Relaxed point defects in Lu2SiO5 (C2/c)

Each is one defect in a periodic cell, named by the atoms that it adds and removes. Nearby atoms may have rearranged, and its site needn't be the most stable one. Unless it was free, the lattice is the bulk crystal's, which may come from another functional.

P in place of one Si atom (Lu24O60PSi11, atomic moments summing to 0.5 μB), loosely relaxed in HSE06:
96
Lattice="-5.4506 0 8.651 -7.128 9.9612 -0.0065 -7.128 -9.9612 -0.0065" pbc="T T T"
Lu -7.781 -8.317 0.283
Lu -7.842 -1.694 0.275
Lu -7.829 4.925 0.261
O -3.193 -2.834 0.536
O -10.357 0.475 0.545
O -3.227 3.803 0.546
O -7.964 -3.892 0.818
O -7.934 2.663 0.877
O -7.912 9.344 0.893
O -6.592 -0.065 1.176
O -6.614 6.579 1.169
O -6.991 -6.386 1.442
Lu -10.031 -4.123 1.388
Lu -2.881 -0.792 1.402
Lu -10.02 2.506 1.391
O -5.189 -4.328 1.461
O -9.791 -1.901 1.541
O -12.338 -1.019 1.514
O -2.63 1.426 1.527
O -5.198 2.304 1.515
O -9.781 4.725 1.497
Si -10.765 6.031 1.64
Si -10.789 -0.606 1.674
Si -3.644 2.71 1.669
P -13.332 2.641 2.508
Si -6.191 -0.649 2.636
Si -6.203 6.026 2.639
O -11.769 -4.298 2.782
Lu -6.964 -4.27 2.837
O -7.148 -1.972 2.773
O -4.621 -0.986 2.785
O -11.791 2.393 2.802
O -7.169 4.711 2.804
Lu -14.069 -0.806 2.908
O -14.302 1.453 2.946
Lu -6.947 2.486 2.903
O -10.407 -6.694 3.14
O -10.403 -0.034 3.142
O -10.385 6.574 3.123
O -9.03 -3.996 3.406
O -9.047 2.672 3.421
O -9.027 9.328 3.429
O -13.604 3.657 3.719
O -13.771 -2.844 3.751
O -6.654 0.435 3.756
Lu -9.113 -1.716 4.002
Lu -9.136 4.93 4.028
Lu -9.176 -8.334 4.054
Lu -10.557 -4.935 4.594
Lu -10.544 1.695 4.63
Lu -10.547 8.333 4.589
O -6.008 -3.875 4.836
O -13.088 -0.48 4.875
O -5.945 2.814 4.879
O -10.674 -9.337 5.208
O -10.652 -2.679 5.179
O -10.648 3.953 5.211
O -9.326 -6.587 5.502
O -9.293 0.039 5.503
O -9.323 6.675 5.497
Lu -12.748 -2.509 5.709
Lu -5.64 0.762 5.716
Lu -12.743 4.09 5.718
O -12.521 -4.735 5.835
O -7.93 -2.338 5.834
O -5.388 -1.46 5.78
O -15.075 1.001 5.865
O -12.504 1.887 5.865
O -7.919 4.288 5.865
Si -13.487 -6.055 5.995
Si -6.378 -2.759 5.953
Si -13.519 0.605 6
Si -8.932 -6.029 6.974
Si -16.052 -2.713 6.955
Si -8.903 0.613 6.97
O -9.898 -4.71 7.107
O -14.495 -2.326 7.094
O -17.039 -1.412 7.108
O -7.348 1.003 7.134
O -9.896 1.912 7.099
O -14.493 4.281 7.115
Lu -9.66 -2.492 7.214
Lu -16.824 0.806 7.238
Lu -9.675 4.133 7.234
O -13.086 6.663 7.422
O -13.039 -6.593 7.467
O -13.122 0.045 7.468
O -11.784 -9.361 7.718
O -11.76 -2.663 7.727
O -11.76 3.941 7.753
O -16.491 -3.791 8.084
O -9.347 -0.464 8.097
O -16.524 2.86 8.096
Lu -11.886 -4.862 8.316
Lu -11.86 1.683 8.349
Lu -11.874 8.326 8.35

Mo in place of one Lu atom (Lu23MoO60Si12, charge +3), loosely relaxed in r2SCAN:
96
Lattice="-5.4506 0 8.651 -7.128 9.9612 -0.0065 -7.128 -9.9612 -0.0065" pbc="T T T"
Lu -7.88 -8.304 0.34
Lu -7.761 -1.728 0.299
Lu -7.869 4.893 0.301
O -10.567 0.462 0.354
O -3.168 -2.871 0.54
O -3.195 3.838 0.552
O -7.894 9.351 0.84
O -7.944 -3.977 0.87
O -7.975 2.629 0.874
O -6.575 -6.721 1.169
O -6.602 0.004 1.204
O -6.672 6.585 1.212
Lu -10.041 -4.072 1.388
O -9.789 -1.867 1.403
Lu -2.905 -0.809 1.356
Lu -10.03 2.447 1.449
O -9.89 4.615 1.392
O -5.234 -4.288 1.501
O -2.66 1.427 1.494
O -5.217 2.348 1.484
O -12.361 -1.029 1.588
Si -10.807 -0.618 1.613
Si -10.784 5.971 1.61
Si -3.666 2.734 1.652
Si -6.19 -0.607 2.639
Si -13.324 2.728 2.662
Si -6.229 6.01 2.671
O -11.788 -4.313 2.776
O -7.194 -1.895 2.77
O -4.633 -1.028 2.759
O -14.344 1.431 2.839
O -11.78 2.303 2.812
O -7.208 4.69 2.782
Lu -6.956 -4.103 2.902
Lu -14.146 -0.835 2.942
Lu -6.952 2.477 2.867
O -10.263 0.079 2.97
O -10.429 -6.729 3.149
O -10.322 6.487 3.094
O -9.061 -3.907 3.399
O -9.057 2.684 3.428
O -9.147 9.373 3.506
O -13.797 -2.869 3.797
O -6.562 0.458 3.817
O -13.733 3.844 3.765
Lu -9.117 -8.268 3.993
Lu -9.123 -1.65 4.022
Lu -9.104 4.889 4.074
Lu -10.643 8.122 4.474
Lu -10.565 -4.914 4.561
Lu -10.592 1.727 4.635
O -5.809 -3.677 4.823
O -5.983 2.847 4.837
O -13.23 -0.46 4.905
O -10.641 -2.659 5.196
O -10.664 3.943 5.23
O -9.15 -6.492 5.324
O -9.313 0.086 5.463
O -10.571 -9.03 5.573
O -9.373 6.722 5.554
Lu -12.736 -2.511 5.741
Lu -5.716 0.871 5.742
Lu -12.748 4.194 5.743
O -7.872 -2.273 5.815
O -12.504 -4.736 5.865
O -5.281 -1.339 5.948
O -12.66 1.934 5.869
O -7.927 4.338 5.911
Si -13.494 -6.038 5.991
Si -6.313 -2.656 5.991
Si -13.579 0.594 6.085
O -15.224 0.889 6.103
Si -8.888 -6.085 6.856
Si -16.029 -2.662 6.987
Si -8.926 0.599 6.957
O -14.467 -2.368 7.145
O -16.911 -1.21 7.13
O -7.337 0.939 7.146
O -9.886 1.923 7.124
O -9.889 -4.834 7.151
Lu -9.634 -2.566 7.22
Mo -16.895 0.763 7.24
O -14.484 4.204 7.162
Lu -9.703 4.164 7.274
O -13.035 -6.708 7.41
O -13.081 6.643 7.428
O -13.096 0.011 7.507
O -11.719 -2.714 7.75
O -16.545 2.571 7.783
O -11.777 3.955 7.776
O -18.583 0.704 7.897
O -16.64 -3.653 8.121
O -9.357 -0.508 8.066
Lu -11.877 -4.952 8.346
Lu -11.868 1.702 8.344
Lu -11.835 8.188 8.445

Mo in place of one Lu atom (Lu23MoO60Si12, charge +1, atomic moments summing to 1.9 μB), loosely relaxed in r2SCAN:
96
Lattice="-5.4506 0 8.651 -7.128 9.9612 -0.0065 -7.128 -9.9612 -0.0065" pbc="T T T"
Lu -7.838 -8.342 0.297
Lu -7.784 -1.719 0.297
Lu -7.854 4.921 0.292
O -10.516 0.493 0.423
O -3.218 3.834 0.548
O -3.208 -2.842 0.554
O -7.943 -3.972 0.872
O -7.967 2.645 0.869
O -7.913 9.334 0.856
O -6.604 -6.705 1.178
O -6.583 -0.025 1.205
O -6.629 6.587 1.187
Lu -10.038 -4.094 1.385
O -9.784 -1.875 1.436
Lu -2.898 -0.798 1.396
O -2.66 1.418 1.449
Lu -10.052 2.501 1.391
O -5.229 -4.301 1.52
O -5.209 2.341 1.512
O -9.845 4.691 1.475
O -12.348 -1.04 1.551
Si -10.801 -0.611 1.62
Si -3.646 2.72 1.655
Si -10.791 6.024 1.66
Si -6.182 -0.603 2.667
Si -13.335 2.716 2.654
Si -6.212 6.018 2.652
O -11.777 -4.328 2.776
O -7.175 -1.907 2.795
O -4.617 -0.976 2.823
O -14.324 1.41 2.83
O -11.778 2.321 2.79
O -7.201 4.708 2.783
Lu -6.962 -4.124 2.911
Lu -14.103 -0.823 2.918
Lu -6.964 2.488 2.886
O -10.32 0.023 3.035
O -10.378 -6.727 3.139
O -10.364 6.575 3.132
O -9.06 -3.923 3.41
O -9.058 2.683 3.42
O -9.067 9.357 3.46
O -13.765 -2.859 3.778
O -6.604 0.474 3.813
O -13.755 3.813 3.772
Lu -9.137 -1.666 4.024
Lu -9.142 4.921 4.037
Lu -9.114 -8.3 4.074
Lu -10.562 -4.924 4.58
Lu -10.58 1.722 4.608
Lu -10.554 8.302 4.611
O -5.935 2.852 4.836
O -5.917 -3.764 4.859
O -13.17 -0.466 4.897
O -10.659 -2.658 5.197
O -10.676 3.953 5.212
O -10.592 -9.249 5.381
O -9.221 -6.509 5.402
O -9.321 0.077 5.475
O -9.311 6.678 5.504
Lu -12.75 -2.509 5.74
Lu -5.619 0.849 5.739
Lu -12.766 4.151 5.747
O -7.927 -2.307 5.83
O -12.519 -4.726 5.852
O -5.374 -1.373 5.881
O -12.599 1.918 5.863
O -7.931 4.298 5.859
Si -13.494 -6.041 5.977
Si -6.365 -2.688 5.992
O -15.158 0.947 6.027
Si -13.558 0.596 6.063
Si -8.918 -6.07 6.927
Si -16.041 -2.693 6.96
O -17.037 -1.367 7.044
Si -8.908 0.606 6.958
O -9.905 -4.775 7.148
O -14.483 -2.333 7.137
O -7.327 0.956 7.117
O -9.882 1.923 7.126
Lu -9.656 -2.54 7.234
Lu -9.685 4.151 7.242
O -14.497 4.268 7.157
Mo -16.863 0.736 7.26
O -13.06 -6.661 7.423
O -13.107 6.668 7.447
O -13.08 0.022 7.499
O -11.742 -2.702 7.758
O -18.721 0.622 7.815
O -11.767 3.959 7.773
O -16.524 2.703 7.947
O -16.557 -3.735 8.097
O -9.346 -0.491 8.075
Lu -11.875 -4.955 8.35
Lu -11.855 1.705 8.357
Lu -11.847 8.269 8.376

Mo in place of one Lu atom (Lu23MoO60Si12, charge -1, atomic moments summing to 1.9 μB), loosely relaxed in r2SCAN:
96
Lattice="-5.4506 0 8.651 -7.128 9.9612 -0.0065 -7.128 -9.9612 -0.0065" pbc="T T T"
Lu -7.858 -8.353 0.291
Lu -7.824 -1.696 0.281
Lu -7.823 4.96 0.306
O -10.335 0.49 0.482
O -3.229 -2.833 0.558
O -3.251 3.83 0.576
O -7.945 -3.968 0.868
O -7.937 2.678 0.866
O -7.945 9.311 0.896
O -6.645 -6.691 1.195
O -6.637 -0.017 1.22
O -6.588 6.617 1.188
Lu -10.051 2.492 1.317
Lu -10.037 -4.1 1.385
Lu -2.904 -0.792 1.437
O -2.707 1.395 1.398
O -5.23 -4.318 1.511
O -9.788 -1.9 1.473
O -12.324 -0.986 1.538
O -5.217 2.336 1.549
O -9.815 4.716 1.484
Si -10.763 -0.582 1.619
Si -3.643 2.701 1.692
Si -10.795 6.023 1.657
Si -6.217 -0.608 2.676
O -11.779 2.301 2.748
Si -13.344 2.7 2.652
Si -6.194 6.038 2.65
O -11.764 -4.327 2.783
O -7.191 -1.927 2.803
O -4.659 -0.999 2.801
O -7.184 4.726 2.784
Lu -6.96 -4.144 2.91
Lu -14.096 -0.796 2.909
O -14.343 1.416 2.855
Lu -6.973 2.485 2.904
O -10.32 -0.015 3.084
O -10.409 6.556 3.14
O -10.358 -6.748 3.168
O -9.054 -3.93 3.408
O -9.062 2.681 3.406
O -9.045 9.288 3.458
O -13.741 -2.843 3.781
O -6.667 0.463 3.811
O -13.701 3.814 3.776
Lu -9.146 -1.679 4.031
Lu -9.157 4.913 4.007
Lu -9.136 -8.336 4.302
Lu -10.55 -4.926 4.588
Lu -10.579 1.705 4.571
Lu -10.576 8.312 4.622
O -13.027 -0.461 4.844
O -5.925 2.85 4.844
O -5.962 -3.79 4.885
O -10.735 -9.401 5.178
O -10.664 -2.672 5.201
O -10.676 3.956 5.205
O -9.138 -6.393 5.406
O -9.366 0.059 5.506
O -9.268 6.626 5.462
Lu -12.746 -2.493 5.738
O -12.526 -4.723 5.842
O -5.435 -1.389 5.846
Lu -5.622 0.825 5.767
Lu -12.764 4.14 5.759
O -7.938 4.274 5.829
O -7.96 -2.332 5.856
O -12.508 1.927 5.857
Si -13.5 -6.041 5.973
Si -6.393 -2.702 6.016
Si -13.44 0.582 6.024
O -15 0.93 5.987
Si -16.045 -2.708 6.912
O -17.088 -1.443 6.932
Si -8.903 -6.023 6.962
Si -8.947 0.606 6.984
O -14.496 -2.298 7.108
O -7.382 0.965 7.125
O -9.911 -4.729 7.156
Lu -9.684 -2.519 7.249
Mo -16.882 0.752 7.18
O -9.897 1.934 7.151
Lu -9.669 4.143 7.233
O -14.476 4.323 7.19
O -13.109 -6.619 7.442
O -12.924 -0.025 7.44
O -13.099 6.706 7.477
O -11.8 -9.338 7.793
O -11.767 -2.711 7.768
O -11.747 3.982 7.78
O -16.528 2.808 8
O -16.495 -3.761 8.071
O -9.394 -0.485 8.103
Lu -11.873 -4.967 8.351
Lu -11.837 1.707 8.375
Lu -11.821 8.399 8.352

Mo in place of one Lu atom (Lu23MoO60Si12, atomic moments summing to 2.8 μB), loosely relaxed in r2SCAN:
96
Lattice="-5.4506 0 8.651 -7.128 9.9612 -0.0065 -7.128 -9.9612 -0.0065" pbc="T T T"
Lu -7.827 -8.36 0.294
Lu -7.81 -1.7 0.294
Lu -7.845 4.937 0.292
O -3.218 -2.841 0.549
O -10.414 0.477 0.483
O -3.232 3.828 0.55
O -7.947 -3.967 0.87
O -7.95 2.663 0.864
O -7.939 9.304 0.883
O -6.616 -6.688 1.183
O -6.61 -0.02 1.214
O -6.617 6.592 1.187
Lu -10.036 -4.103 1.393
Lu -2.902 -0.801 1.412
Lu -10.048 2.493 1.354
O -5.225 -4.307 1.518
O -9.784 -1.896 1.486
O -12.339 -1.032 1.542
O -2.673 1.407 1.455
O -5.211 2.336 1.524
O -9.828 4.705 1.484
Si -10.787 -0.605 1.641
Si -3.645 2.714 1.664
Si -10.789 6.027 1.66
Si -13.33 2.711 2.646
Si -6.198 -0.604 2.674
Si -6.207 6.022 2.652
O -11.774 -4.327 2.783
O -7.178 -1.918 2.803
O -4.632 -0.976 2.817
O -14.314 1.403 2.809
O -11.769 2.324 2.774
O -7.193 4.711 2.788
Lu -6.961 -4.136 2.906
Lu -14.098 -0.826 2.908
Lu -6.966 2.486 2.896
O -10.367 -6.716 3.138
O -10.346 -0.01 3.09
O -10.376 6.579 3.133
O -9.054 -3.938 3.419
O -9.055 2.681 3.414
O -9.051 9.338 3.455
O -13.76 -2.858 3.783
O -6.632 0.472 3.813
O -13.747 3.799 3.775
Lu -9.142 -1.678 4.029
Lu -9.144 4.925 4.023
Lu -9.111 -8.316 4.1
Lu -10.563 -4.928 4.59
Lu -10.567 1.714 4.597
Lu -10.554 8.33 4.616
O -5.926 2.854 4.843
O -5.944 -3.787 4.866
O -13.112 -0.465 4.873
O -10.665 -2.666 5.201
O -10.671 3.962 5.205
O -10.634 -9.29 5.285
O -9.233 -6.5 5.417
O -9.337 0.064 5.495
O -9.302 6.669 5.492
Lu -12.752 -2.498 5.741
Lu -12.76 4.143 5.747
O -7.942 -2.321 5.843
O -5.396 -1.387 5.844
Lu -5.609 0.835 5.762
O -7.935 4.292 5.847
O -12.524 -4.722 5.855
O -12.534 1.921 5.851
Si -13.498 -6.041 5.978
Si -6.378 -2.698 5.993
Si -13.51 0.608 6.031
O -15.077 0.998 5.953
Si -8.921 -6.058 6.942
Si -16.047 -2.696 6.948
O -17.058 -1.391 7.018
Si -8.922 0.607 6.973
O -9.91 -4.755 7.145
O -14.493 -2.313 7.129
O -7.351 0.96 7.127
O -9.885 1.93 7.139
Lu -9.673 -2.528 7.24
Mo -16.839 0.736 7.227
Lu -9.68 4.147 7.235
O -14.494 4.29 7.153
O -13.08 -6.642 7.433
O -13.042 0.019 7.47
O -13.104 6.685 7.453
O -11.715 -9.362 7.815
O -11.758 -2.694 7.764
O -11.762 3.969 7.772
O -16.528 2.751 7.981
O -16.527 -3.749 8.09
O -9.371 -0.484 8.093
Lu -11.876 -4.953 8.351
Lu -11.85 1.705 8.358
Lu -11.857 8.324 8.369

Mo in place of one Lu atom (Lu23MoO60Si12, charge +2, atomic moments summing to 0.9 μB), loosely relaxed in r2SCAN:
96
Lattice="-5.4506 0 8.651 -7.128 9.9612 -0.0065 -7.128 -9.9612 -0.0065" pbc="T T T"
Lu -7.896 -8.296 0.323
Lu -7.768 -1.729 0.298
Lu -7.862 4.904 0.299
O -10.505 0.472 0.377
O -3.189 -2.86 0.548
O -3.204 3.827 0.548
O -7.877 9.363 0.811
O -7.943 -3.973 0.877
O -7.971 2.636 0.873
O -6.59 -6.712 1.171
O -6.568 -0.026 1.191
O -6.644 6.585 1.194
Lu -10.035 -4.092 1.385
O -9.779 -1.88 1.423
Lu -2.884 -0.816 1.375
Lu -10.038 2.481 1.423
O -5.232 -4.292 1.517
O -12.344 -1.027 1.539
O -2.68 1.411 1.456
O -5.224 2.353 1.502
O -9.866 4.662 1.457
Si -10.79 -0.619 1.605
Si -3.664 2.722 1.654
Si -10.79 6.009 1.65
Si -6.173 -0.606 2.647
Si -13.336 2.721 2.657
Si -6.219 6.017 2.661
O -11.783 -4.33 2.771
O -7.174 -1.9 2.785
O -4.609 -0.985 2.806
O -14.347 1.428 2.836
O -11.786 2.302 2.795
O -7.212 4.71 2.784
Lu -6.957 -4.114 2.914
Lu -14.1 -0.807 2.917
Lu -6.969 2.493 2.88
O -10.294 0.047 2.997
O -10.402 -6.738 3.144
O -10.349 6.558 3.122
O -9.06 -3.918 3.405
O -9.064 2.687 3.428
O -9.073 9.357 3.452
O -13.767 -2.848 3.777
O -6.587 0.47 3.8
O -13.741 3.828 3.769
Lu -9.129 -1.66 4.025
Lu -9.132 -8.301 4.061
Lu -9.142 4.918 4.056
Lu -10.564 -4.921 4.568
Lu -10.587 1.725 4.619
Lu -10.564 8.273 4.571
O -5.962 2.854 4.84
O -5.883 -3.734 4.854
O -13.214 -0.458 4.905
O -10.65 -2.659 5.195
O -10.679 3.945 5.22
O -10.601 -9.234 5.422
O -9.204 -6.512 5.376
O -9.314 0.086 5.462
O -9.346 6.703 5.528
Lu -12.742 -2.508 5.738
Lu -5.659 0.854 5.711
Lu -12.765 4.165 5.749
O -12.514 -4.728 5.849
O -7.904 -2.287 5.827
O -5.33 -1.368 5.95
O -12.643 1.922 5.874
O -7.937 4.326 5.878
Si -13.503 -6.032 5.984
Si -6.348 -2.681 6.002
Si -13.586 0.593 6.084
O -15.212 0.904 6.091
Si -8.907 -6.083 6.9
Si -16.032 -2.682 6.973
Si -8.908 0.603 6.951
O -14.47 -2.366 7.142
O -16.956 -1.287 7.088
O -7.323 0.957 7.119
O -9.884 1.918 7.126
O -9.9 -4.81 7.162
Lu -9.644 -2.557 7.227
O -14.495 4.236 7.164
Mo -16.901 0.748 7.28
Lu -9.698 4.152 7.254
O -13.066 -6.661 7.426
O -13.094 0.011 7.508
O -13.111 6.644 7.451
O -11.729 -2.708 7.753
O -18.619 0.753 7.827
O -11.773 3.955 7.778
O -16.508 2.631 7.884
O -16.603 -3.699 8.108
O -9.332 -0.504 8.064
Lu -11.881 -4.945 8.351
Lu -11.864 1.7 8.35
Lu -11.836 8.197 8.402

Mo in place of one Lu atom (Lu23MoO60Si12, charge -3), loosely relaxed in r2SCAN:
96
Lattice="-5.4506 0 8.651 -7.128 9.9612 -0.0065 -7.128 -9.9612 -0.0065" pbc="T T T"
Lu -7.909 -8.348 0.233
Lu -7.729 -1.795 0.274
O -10.375 0.594 0.405
Lu -7.845 4.947 0.373
O -3.193 -2.859 0.611
O -3.305 3.839 0.611
O -7.894 -4.026 0.85
O -7.93 2.659 0.936
O -7.919 9.354 0.874
O -6.585 -0.056 1.208
Lu -10.102 2.593 1.204
O -6.543 6.616 1.182
O -6.814 -6.725 1.253
Lu -10.001 -4.08 1.347
O -9.765 -1.856 1.314
Lu -2.881 -0.785 1.422
O -2.734 1.402 1.381
O -5.203 -4.331 1.498
O -12.297 -0.947 1.487
Si -10.729 -0.528 1.521
O -5.243 2.331 1.607
Si -3.669 2.702 1.725
O -9.757 4.777 1.685
Si -10.797 6.042 1.739
O -11.776 2.191 2.628
Si -13.32 2.67 2.632
Si -6.179 -0.604 2.683
Si -6.146 6.036 2.652
O -11.712 -4.316 2.787
O -7.134 -1.941 2.795
O -4.611 -0.948 2.822
O -7.163 4.744 2.81
Lu -6.944 -4.173 2.884
Lu -14.05 -0.783 2.905
Lu -7.036 2.485 2.944
O -10.269 -0.032 3.012
O -14.308 1.42 3.001
O -10.353 -6.759 3.205
O -10.521 6.591 3.233
O -9.033 -3.85 3.354
O -9.116 2.707 3.434
O -9.001 9.227 3.393
O -13.442 3.857 3.703
O -13.682 -2.818 3.762
O -6.657 0.452 3.817
Lu -9.112 -1.63 4.025
Lu -9.235 4.911 4.049
Lu -9.044 -8.183 4.383
Lu -10.662 1.726 4.512
Lu -10.398 -4.932 4.622
Lu -10.495 8.379 4.663
O -6.008 2.842 4.848
O -6.057 -3.814 4.938
O -12.965 -0.486 4.854
O -10.636 -9.368 5.174
O -8.53 -6.149 5.208
O -10.601 -2.648 5.196
O -10.779 3.947 5.239
O -9.416 0.141 5.458
O -9.224 6.699 5.455
Lu -12.683 -2.541 5.732
O -12.538 -4.744 5.767
Lu -5.522 0.905 5.792
Lu -13.049 4.091 5.837
O -7.989 4.286 5.846
O -7.937 -2.211 5.853
O -5.377 -1.391 5.884
O -12.597 1.91 5.887
Si -13.541 -6.019 5.962
Si -6.394 -2.669 6.031
Si -13.457 0.514 6.044
O -15.037 0.731 5.968
Si -9.015 -6.379 6.89
O -9.91 -4.842 6.861
Si -16.01 -2.683 6.933
O -17.037 -1.416 7.043
Si -8.963 0.589 6.957
O -14.434 -2.341 7.107
O -7.392 0.957 7.067
Mo -16.889 1.242 7.08
Lu -9.614 -2.66 7.241
O -9.915 1.904 7.246
Lu -9.749 4.12 7.24
O -13.161 -6.617 7.428
O -12.905 -0.065 7.459
O -14.625 4.092 7.506
O -13.18 6.711 7.505
O -11.681 -2.795 7.749
O -11.775 -9.285 7.791
O -11.819 3.971 7.795
O -16.462 -3.8 8.034
O -9.343 -0.567 8.037
Lu -11.678 -5.181 8.325
Lu -11.795 8.417 8.32
Lu -11.875 1.694 8.408
O -17.048 3.226 8.427

Mo in place of one Lu atom (Lu23MoO60Si12, charge -2, atomic moments summing to 1 μB), loosely relaxed in r2SCAN:
96
Lattice="-5.4506 0 8.651 -7.128 9.9612 -0.0065 -7.128 -9.9612 -0.0065" pbc="T T T"
Lu -7.876 -8.333 0.254
Lu -7.723 -1.791 0.273
O -10.402 0.594 0.448
Lu -7.851 4.94 0.362
O -3.185 -2.857 0.592
O -3.29 3.846 0.597
O -7.894 -4.018 0.843
O -7.934 2.658 0.928
O -7.911 9.343 0.861
O -6.565 -0.065 1.194
Lu -10.099 2.606 1.223
O -6.571 6.616 1.185
O -6.801 -6.688 1.266
O -9.75 -1.846 1.345
Lu -9.999 -4.069 1.35
Lu -2.88 -0.784 1.405
O -2.703 1.418 1.425
O -5.185 -4.331 1.514
O -12.301 -0.972 1.495
Si -10.739 -0.544 1.559
O -5.242 2.324 1.576
Si -3.678 2.713 1.704
O -9.75 4.781 1.674
Si -10.779 6.055 1.734
Si -13.321 2.685 2.642
Si -6.155 6.033 2.65
Si -6.17 -0.611 2.671
O -11.773 2.231 2.655
O -11.717 -4.3 2.773
O -7.12 -1.949 2.79
O -4.597 -0.927 2.831
O -7.157 4.731 2.809
Lu -6.944 -4.182 2.873
Lu -14.053 -0.804 2.9
O -14.301 1.405 2.936
Lu -7.026 2.487 2.932
O -10.3 -0.036 3.045
O -10.397 -6.755 3.193
O -10.47 6.627 3.215
O -9.027 -3.869 3.363
O -9.104 2.714 3.434
O -9.007 9.316 3.411
O -13.522 3.833 3.746
O -13.705 -2.829 3.764
O -6.662 0.441 3.809
Lu -9.101 -1.636 4.026
Lu -9.212 4.925 4.048
Lu -9.072 -8.261 4.196
Lu -10.64 1.728 4.526
Lu -10.419 -4.933 4.609
Lu -10.483 8.405 4.661
O -6.044 -3.823 4.918
O -13.026 -0.486 4.868
O -5.996 2.817 4.864
O -10.633 -9.291 5.234
O -8.719 -6.301 5.212
O -10.6 -2.644 5.194
O -10.764 3.963 5.238
O -9.378 0.145 5.46
O -9.25 6.715 5.473
Lu -12.689 -2.545 5.726
O -12.531 -4.749 5.752
Lu -5.575 0.852 5.769
Lu -12.964 4.099 5.837
O -7.92 -2.22 5.852
O -5.358 -1.407 5.881
O -15.082 0.812 5.937
O -12.587 1.905 5.883
O -7.975 4.291 5.851
Si -13.528 -6.025 5.964
Si -6.381 -2.687 6.017
Si -13.5 0.541 6.041
Si -9.018 -6.415 6.912
O -9.919 -4.873 6.868
Si -16.012 -2.661 6.944
O -17.001 -1.353 7.04
Si -8.948 0.596 6.962
O -14.432 -2.354 7.114
O -7.372 0.959 7.095
Lu -9.612 -2.666 7.229
Mo -16.855 1.135 7.206
O -9.899 1.913 7.236
Lu -9.734 4.14 7.241
O -13.128 -6.612 7.43
O -12.991 -0.033 7.473
O -14.615 4.066 7.454
O -13.157 6.685 7.486
O -11.679 -2.787 7.741
O -11.735 -9.267 7.794
O -11.805 3.969 7.799
O -9.336 -0.562 8.038
O -16.505 -3.756 8.053
Lu -11.687 -5.147 8.34
Lu -11.792 8.384 8.33
Lu -11.878 1.694 8.394
O -17.059 3.181 8.405

Mo in place of one Lu atom (Lu23MoO60Si12, charge +3), loosely relaxed in HSE06:
96
Lattice="-5.4506 0 8.651 -7.128 9.9612 -0.0065 -7.128 -9.9612 -0.0065" pbc="T T T"
Lu -7.89 -8.298 0.349
Lu -7.76 -1.729 0.297
Lu -7.868 4.886 0.298
O -10.569 0.465 0.36
O -3.175 -2.868 0.55
O -3.205 3.844 0.561
O -7.887 9.356 0.841
O -7.942 -3.971 0.878
O -7.971 2.632 0.877
O -6.572 -6.725 1.167
O -6.593 -0.002 1.199
O -6.67 6.577 1.211
Lu -2.904 -0.802 1.349
Lu -10.037 -4.065 1.386
O -9.788 -1.859 1.405
O -9.891 4.62 1.381
O -5.233 -4.287 1.501
O -2.665 1.436 1.492
O -5.217 2.349 1.483
Lu -10.024 2.449 1.454
O -12.355 -1.034 1.588
Si -10.806 -0.615 1.613
Si -10.786 5.97 1.612
Si -3.671 2.738 1.655
Si -6.186 -0.605 2.634
Si -13.324 2.734 2.66
Si -6.227 6.012 2.669
O -11.79 -4.31 2.773
O -7.192 -1.885 2.777
O -4.633 -1.027 2.754
O -14.345 1.442 2.84
O -11.783 2.31 2.81
O -7.207 4.7 2.79
Lu -6.957 -4.096 2.903
Lu -14.14 -0.823 2.947
Lu -6.953 2.487 2.866
O -10.27 0.078 2.971
O -10.325 6.476 3.094
O -10.438 -6.739 3.153
O -9.062 -3.903 3.396
O -9.055 2.69 3.425
O -9.152 9.372 3.493
O -13.792 -2.863 3.785
O -6.55 0.465 3.805
O -13.731 3.85 3.756
Lu -9.114 -8.273 3.999
Lu -9.127 -1.656 4.022
Lu -9.106 4.883 4.081
Lu -10.644 8.116 4.471
Lu -10.564 -4.91 4.556
Lu -10.585 1.738 4.63
O -5.815 -3.681 4.833
O -5.992 2.843 4.846
O -13.237 -0.47 4.915
O -10.639 -2.663 5.203
O -10.663 3.944 5.238
O -9.151 -6.487 5.325
O -9.302 0.094 5.457
O -10.567 -9.028 5.588
O -9.365 6.733 5.553
Lu -12.738 -2.521 5.74
Lu -5.722 0.865 5.735
Lu -12.749 4.18 5.738
O -7.871 -2.279 5.818
O -12.506 -4.746 5.861
O -5.285 -1.343 5.947
O -12.66 1.922 5.861
O -7.926 4.337 5.917
Si -13.498 -6.041 5.995
Si -6.315 -2.658 5.995
Si -13.584 0.589 6.085
O -15.223 0.882 6.104
Si -8.889 -6.089 6.853
Si -16.026 -2.658 6.986
Si -8.922 0.598 6.952
O -14.466 -2.373 7.146
O -16.901 -1.207 7.141
O -7.336 0.936 7.144
O -9.885 1.915 7.126
O -9.895 -4.849 7.16
Lu -9.634 -2.576 7.222
Mo -16.898 0.758 7.241
O -14.49 4.204 7.159
Lu -9.705 4.16 7.274
O -13.041 -6.706 7.413
O -13.089 6.648 7.433
O -13.096 0.015 7.505
O -11.719 -2.716 7.746
O -16.535 2.56 7.773
O -11.781 3.952 7.768
O -18.563 0.714 7.902
O -16.638 -3.65 8.114
O -9.35 -0.514 8.052
Lu -11.887 -4.947 8.349
Lu -11.87 1.704 8.34
Lu -11.832 8.178 8.445
